Relaxed surfaces of MoO6W (P21/m)

Miller indices refer to the conventional cell with roughly a = 13.9 Å, b = 3.7 Å, c = 3.9 Å, beta = 90.2°. A slab's termination, or an adsorbate's site, needn't be the most stable one. Unless it was free, the lattice is the bulk crystal's, which may come from another functional.

A (100) slab (2 Mo, 12 O and 2 W atoms), relaxed in r2SCAN+rVV10 with the first 7 atoms held:
16
Lattice="3.7111 0 0 0 3.8199 0 0 0 27.936" pbc="T T F"
O 2.783 1.945 11.464
O 0.928 3.796 11.741
W 0.928 1.776 12
O 0.928 1.858 13.681
O 2.783 3.77 14.333
Mo 2.783 3.643 15.997
O 2.783 1.904 16.257
O 2.783 2.036 7.364
W 2.783 2.116 9.043
O 2.783 0.092 9.303
O 0.928 1.938 9.575
O 0.928 0.072 16.514
O 2.783 0.056 18.392
O 0.928 2.047 18.65
Mo 0.928 0.306 18.912
O 0.928 0.185 20.572

A (100) slab (4 Mo, 24 O and 4 W atoms), relaxed in r2SCAN+rVV10 with the first 18 atoms held:
32
Lattice="3.7111 0 0 0 3.8199 0 0 0 41.7835" pbc="T T F"
O 0.928 1.858 13.681
O 2.783 3.77 14.333
Mo 2.783 3.643 15.997
O 2.783 1.904 16.257
O 0.928 0.072 16.518
O 2.783 0.058 18.381
O 0.928 2.046 18.642
Mo 0.928 0.307 18.902
O 0.928 0.18 20.566
O 2.783 2.092 21.218
W 2.783 2.174 22.899
O 2.783 0.154 23.158
O 0.928 2.005 23.435
O 2.783 2.01 25.311
O 0.928 0.041 25.588
W 0.928 1.841 25.847
O 0.928 1.923 27.529
O 2.783 0.015 28.18
O 2.783 2.045 7.368
W 2.783 2.123 9.047
O 2.783 0.1 9.307
O 0.928 1.945 9.578
O 2.783 1.956 11.472
O 0.928 3.802 11.738
W 0.928 1.774 12
Mo 2.783 3.713 29.844
O 2.783 1.976 30.108
O 0.928 0.145 30.361
O 2.783 0.128 32.241
O 0.928 2.118 32.5
Mo 0.928 0.377 32.762
O 0.928 0.257 34.422
